Relaxed structures: amorphous SiO2/HfO2 with an oxide layer of 50% Al and 50% Ti

Each slab has the added oxide between SiO2 below and HfO2 above. Learned potentials melted, quenched and relaxed it. DFT then relaxed only its middle, for up to 12 steps.

A slab (Al4Hf24O110Si24Ti4), relaxed in r2SCAN:
166
Lattice="10.5 0 0 0 10.5 0 0 0 29" pbc="T T F"
O 7.371 4.934 5.5
O 4.651 5.591 5.472
O 1.428 1.684 5.747
O 9.384 2.866 5.742
O 2.756 3.813 5.708
O 6.246 7.569 5.687
O 9.777 0.232 6.011
Si 6.162 5.963 5.989
O 4.251 1.66 6.174
Si 10.389 1.69 6.316
Si 8.045 3.649 6.328
Si 3.29 5.213 6.291
O 2.093 6.323 6.303
O 6.211 10.37 6.313
Si 2.782 2.344 6.396
O 6.855 2.518 6.352
O 8.3 8.687 6.46
O 0.492 8.458 6.65
Si 6.706 8.83 6.633
Si 5.757 1.38 6.787
Si 9.676 9.382 6.895
Si 1.117 7.121 7.341
O 6.214 5.723 7.595
O 8.59 4.231 7.768
O 3.717 4.89 7.821
O 10.267 6.33 7.827
O 10.495 1.789 7.947
O 2.528 2.356 8.015
O 6.161 8.542 8.13
O 5.701 1.542 8.4
O 9.468 9.701 8.466
O 0.676 4.146 8.632
Si 9.78 4.975 8.594
Si 5.046 5.304 8.626
O 2.06 7.514 8.613
Si 1.121 2.605 8.789
Si 5.272 8.158 9.436
O 5.618 4.026 9.466
O 4.747 6.621 9.496
O 3.896 9.079 9.535
Si 5.625 2.416 9.754
Si 2.332 8.581 9.808
O 1.008 9.566 9.987
Si 9.872 9.786 10.002
O 9.348 5.451 10.091
O 1.469 2.157 10.282
O 4.206 2.059 10.408
O 9.349 0.684 10.587
O 6.839 1.882 10.716
O 6.314 8.181 10.686
O 9.086 3.109 10.899
O 8.921 8.763 10.867
Si 2.828 2.479 11.114
Si 8.361 1.742 11.293
O 2.441 7.968 11.278
O 2.821 4.087 11.423
Si 9.023 4.612 11.454
Si 7.521 8.607 11.66
O 7.584 4.979 12.076
O 6.828 9.914 12.395
O 2.764 1.64 12.45
O 10.095 4.697 12.679
Si 1.869 7.616 12.718
O 0.25 7.525 12.799
O 8.426 1.518 12.912
Si 2.972 4.676 12.919
O 7.896 7.615 12.925
O 2.626 6.238 13.009
Al 7.407 5.988 13.432
O 4.407 4.328 13.545
O 2.159 8.776 13.845
Si 6.014 9.934 13.795
O 1.901 3.949 13.949
Al 3.41 1.476 13.977
O 4.812 0.465 14.121
O 5.558 8.479 14.232
O 9.364 9.798 14.178
Si 8.567 0.697 14.312
Ti 0.227 4.568 14.413
Hf 9.724 7.793 14.401
O 6.228 5.791 14.733
O 8.726 5.925 14.71
O 7.054 0.211 14.842
O 2.028 0.861 14.885
O 0.786 6.17 15.126
O 3.89 2.462 15.392
Ti 1.912 9.603 15.43
O 8.906 1.781 15.46
Hf 4.72 4.381 15.524
O 3.717 6.3 15.554
O 6.365 3.127 15.928
O 0.282 3.449 15.873
Hf 5.213 7.561 15.952
O 0.371 8.617 16.005
Al 7.448 5.757 16.126
O 3.429 8.898 16.14
Hf 5.616 1.219 16.298
Al 2.15 5.949 16.251
Hf 1.89 2.355 16.429
O 7.341 7.523 16.367
O 2.79 4.306 16.772
Ti 8.317 2.818 16.887
O 5.855 9.63 16.991
O 5.779 5.505 17.093
O 1.097 0.607 17.172
O 8.437 4.809 17.239
O 3.967 0.912 17.379
O 8.976 10.005 17.615
O 7.145 1.548 17.694
O 1.642 6.341 17.843
Ti 0.119 9.005 17.88
Hf 7.455 8.715 18.047
Hf 3.992 9.456 18.06
O 4.83 7.632 18.177
O 9.374 2.492 18.295
O 1.913 9.14 18.322
O 9.528 7.611 18.371
O 1.873 2.66 18.533
Hf 1.908 4.729 18.887
Hf 1.809 0.722 19.147
Hf 8.638 0.853 19.15
Hf 8.787 5.767 19.131
Hf 5.498 5.911 19.129
O 7.187 7.134 19.223
O 7.087 4.711 19.642
O 0.016 4.842 19.637
O 3.746 4.924 19.599
O 7.185 10.006 19.598
O 10.488 10.357 19.589
O 3.533 10.346 19.742
O 1.827 0.858 21.301
O 5.321 0.857 21.296
O 8.83 0.86 21.294
O 1.827 6.107 21.298
O 5.324 6.108 21.298
O 8.828 6.111 21.295
O 1.825 3.585 21.491
O 5.322 3.586 21.487
O 8.824 3.588 21.488
O 1.827 8.834 21.489
O 5.323 8.836 21.494
O 8.827 8.84 21.49
Hf 0.074 4.705 21.781
Hf 3.574 4.706 21.783
Hf 7.074 4.705 21.781
Hf 0.078 9.956 21.782
Hf 3.575 9.954 21.787
Hf 7.075 9.953 21.781
Hf 1.825 2.121 22.883
Hf 5.323 2.12 22.877
Hf 8.825 2.119 22.876
Hf 1.825 7.37 22.881
Hf 5.325 7.369 22.882
Hf 8.826 7.372 22.878
O 7.076 0.83 23.247
O 0.075 6.082 23.249
O 7.076 6.08 23.25
O 0.075 0.83 23.253
O 3.576 0.831 23.256
O 0.072 3.271 23.307
O 3.575 3.272 23.309
O 7.072 3.269 23.303
O 3.574 6.08 23.253
O 0.075 8.523 23.307
O 3.573 8.521 23.314
O 7.075 8.521 23.306

A slab (Al4Hf24O110Si24Ti4), relaxed in r2SCAN:
166
Lattice="10.5 0 0 0 10.5 0 0 0 29" pbc="T T F"
O 0.847 8.879 5.328
O 0.932 1.259 5.543
O 0.265 6.257 5.654
O 2.784 7.264 5.67
Si 1.23 7.497 6.098
O 1.045 3.868 6.248
Si 0.783 10.255 6.179
O 8.918 4.305 6.317
O 5.348 8.243 6.28
O 4.71 5.647 6.408
Si 4.135 7.156 6.527
Si 10.377 4.962 6.561
Si 1.398 2.364 6.672
O 9.794 10.191 6.775
O 8.168 1.87 6.898
O 2.973 2.084 6.974
O 4.761 0.127 7.064
O 6.418 3.913 7.095
O 2.071 10.156 7.197
Si 7.937 3.423 7.272
Si 5.804 9.42 7.348
O 7.31 9.97 7.28
Si 8.584 0.428 7.522
Si 3.33 0.616 7.603
Si 5.347 4.935 7.723
O 1.03 7.616 7.727
O 0.608 2.029 8.053
O 10.328 5.417 8.124
O 3.703 7.353 8.086
O 4.253 4.157 8.633
O 5.888 6.121 8.745
O 8.192 3.64 8.845
Si 0.256 6.779 8.892
O 5.713 8.797 8.852
O 9.165 0.664 9.044
Si 4.938 7.411 9.142
O 3.46 0.611 9.211
Si 10.433 1.558 9.419
O 9.643 7.628 9.678
O 1.486 6.429 9.938
O 1.03 0.681 10.172
Si 3.922 3.754 10.188
Si 2.551 1.146 10.393
O 2.659 2.737 10.361
O 10.101 2.785 10.38
Si 8.698 3.571 10.372
O 4.085 7.42 10.533
O 5.161 2.951 10.843
O 3.473 5.027 11.031
O 9.007 5.014 11.019
Si 2.757 6.489 10.968
Si 9.506 8.344 11.157
O 8.187 9.231 11.184
O 7.692 2.744 11.304
O 0.399 9.126 11.487
O 2.773 0.288 11.769
Si 6.24 2.394 11.919
O 6.139 0.79 12.133
O 9.464 7.18 12.312
O 2.189 6.891 12.388
Si 1.267 10.124 12.392
Si 9.395 5.601 12.474
Al 7.22 9.882 12.471
O 0.384 0.798 13.008
O 5.919 8.856 13.1
Ti 4.154 9.93 13.21
O 6.087 3.268 13.299
O 0.141 4.875 13.262
O 2.084 9.367 13.535
O 8.304 5.106 13.599
O 8.297 9.92 13.817
Al 2.323 7.637 13.947
O 5.993 6.271 13.989
O 4.006 8.143 14.054
O 1.679 2.722 14.164
Si 0.526 1.633 14.402
Al 1.504 4.424 14.369
Ti 6.526 4.595 14.442
Si 5.577 7.807 14.449
O 4.385 0.427 14.452
O 9.529 2.408 14.545
O 2.968 5.342 14.554
Al 9.419 4.207 14.71
Si 8.131 9.354 15.297
O 1.416 7.385 15.392
O 6.693 8.518 15.517
O 0.598 0.76 15.739
O 7.904 3.879 15.67
O 0.334 4.454 15.761
O 9.294 8.348 15.751
O 5.354 4.397 15.948
O 4.811 7.209 15.999
Ti 3.885 5.615 16.082
O 7.916 0.279 16.169
Ti 8.427 2.032 16.195
Hf 0.392 7.966 16.916
O 2.481 5.376 17.29
O 7.118 2.317 17.55
O 9.681 2.372 17.499
O 1.85 9.412 17.487
O 1.801 2.5 17.713
O 4.6 9.565 17.691
Hf 0.816 0.638 17.776
Hf 0.807 4.264 17.833
O 10.284 6.15 17.807
Hf 5.773 7.752 17.769
O 9.899 9.651 17.796
O 4.669 2.366 17.867
O 4.806 5.828 17.961
O 7.336 6.522 18.02
Hf 5.853 4.046 18.057
Hf 5.887 0.592 18.219
O 7.023 9.248 18.326
Hf 3.169 9.323 19.137
Hf 8.796 5.959 19.189
O 2.151 7.552 19.209
Hf 3.193 2.44 19.271
Hf 8.559 2.481 19.287
O 7.444 4.205 19.279
Hf 3.258 5.935 19.299
Hf 8.69 9.642 19.324
O 2.187 0.626 19.36
O 2.103 4.262 19.513
O 7.396 0.844 19.578
O 9.962 4.155 19.553
O 4.728 7.742 19.636
O 9.966 0.855 19.685
O 4.677 4.103 19.742
O 4.675 0.68 19.774
O 9.472 7.777 19.772
O 3.494 2.479 21.381
O 8.741 2.477 21.377
O 3.489 5.971 21.383
O 8.739 5.971 21.385
O 3.493 9.47 21.384
O 8.741 9.468 21.383
O 0.767 2.473 21.578
O 6.018 2.472 21.573
O 0.764 5.972 21.586
O 6.016 5.971 21.58
O 0.767 9.47 21.581
O 6.017 9.471 21.578
Hf 4.905 0.722 21.867
Hf 10.155 0.722 21.864
Hf 4.901 4.221 21.866
Hf 10.152 4.222 21.87
Hf 4.902 7.719 21.867
Hf 10.152 7.721 21.873
Hf 2.239 2.473 22.965
Hf 7.489 2.473 22.962
Hf 2.238 5.97 22.97
Hf 7.487 5.97 22.968
Hf 2.238 9.47 22.968
Hf 7.487 9.47 22.966
O 3.532 0.724 23.337
O 8.781 0.724 23.332
O 3.53 4.221 23.339
O 8.781 4.221 23.342
O 3.529 7.721 23.338
O 8.779 7.721 23.343
O 1.092 0.723 23.391
O 6.342 0.723 23.391
O 1.089 4.22 23.397
O 6.339 4.22 23.391
O 1.089 7.724 23.401
O 6.339 7.722 23.394
